Relaxed structures from a DFT study of the gas-phase reaction MoOF4 + C6H5OH → Mo(OC6H5)(OH)F4; second reactant: a molecular model of a phenolic hydroxyl, surface modeled: an oxidised carbon mask, or a resist

They can include metastable forms and fragments. Learned potentials proposed many of the starting structures.

A free molecule (6 C, 4 F, 6 H, 1 Mo and 2 O atoms, singlet), relaxed in ωB97X-D3(BJ):
19
pbc="F F F"
Mo -0.837 -2.476 -0.453
F 0.366 -2.26 -1.848
F -2.107 -2.773 -1.762
F -0.414 -4.281 -0.482
F -2.212 -2.776 0.734
O 0.481 -2.428 0.867
H 0.919 -3.25 1.127
O -0.93 -0.686 -0.279
C -0.297 0.508 -0.065
C 1.063 0.62 -0.358
H 1.605 -0.238 -0.758
C 1.689 1.846 -0.131
H 2.753 1.955 -0.355
C 0.964 2.926 0.378
H 1.464 3.883 0.554
C -0.397 2.788 0.664
H -0.963 3.635 1.063
C -1.042 1.573 0.444
H -2.104 1.435 0.658
